Relaxed point defects in HfN (Fm-3m)

Each is one defect in a periodic cell, named by the atoms that it adds and removes. Nearby atoms may have rearranged, and its site needn't be the most stable one. Unless it was free, the lattice is the bulk crystal's, which may come from another functional.

One Hf vacancy (Hf26N27), relaxed in r2SCAN:
53
Lattice="6.788 0 -6.788 -6.788 -6.788 0 0 6.788 -6.788" pbc="T T T"
N 2.262 2.262 -11.314
Hf 4.522 2.266 -11.31
Hf 2.266 4.522 -11.31
N 4.526 4.526 -11.314
N 0 0 -11.232
N 0 -2.273 -9.061
N -2.273 0 -9.061
N 2.273 0 -9.061
N 0 2.273 -9.061
Hf 2.266 2.266 -9.054
N 4.526 2.262 -9.05
N 2.262 4.526 -9.05
Hf 4.522 4.522 -9.054
Hf 0 0 -8.996
N 0 -4.444 -6.788
N -2.273 -2.273 -6.788
N 2.273 -2.273 -6.788
Hf 0 -2.208 -6.788
N -4.444 0 -6.788
Hf -2.208 0 -6.788
N 0 0 -6.788
Hf 2.208 0 -6.788
N 4.444 0 -6.788
Hf 0 2.208 -6.788
Hf 4.577 2.211 -6.788
N -2.273 2.273 -6.788
N 2.273 2.273 -6.788
N 0 4.444 -6.788
Hf 2.211 4.577 -6.788
Hf 0 -4.577 -4.577
Hf -4.577 0 -4.577
Hf 0 0 -4.58
Hf 4.577 0 -4.577
Hf 0 4.577 -4.577
Hf -4.522 -4.522 -4.522
N -2.262 -4.526 -4.526
N -4.526 -2.262 -4.526
Hf -2.266 -2.266 -4.522
N 0 -2.273 -4.515
N -2.273 0 -4.515
N 2.273 0 -4.515
N 0 2.273 -4.515
N -4.526 -4.526 -2.262
Hf -2.266 -4.522 -2.266
Hf -4.522 -2.266 -2.266
N -2.262 -2.262 -2.262
N 0 0 -2.344
Hf 0 -2.211 -2.211
Hf -2.211 0 -2.211
Hf 2.211 0 -2.211
Hf 0 2.211 -2.211
Hf -4.577 -4.577 0
Hf -2.211 -2.211 0
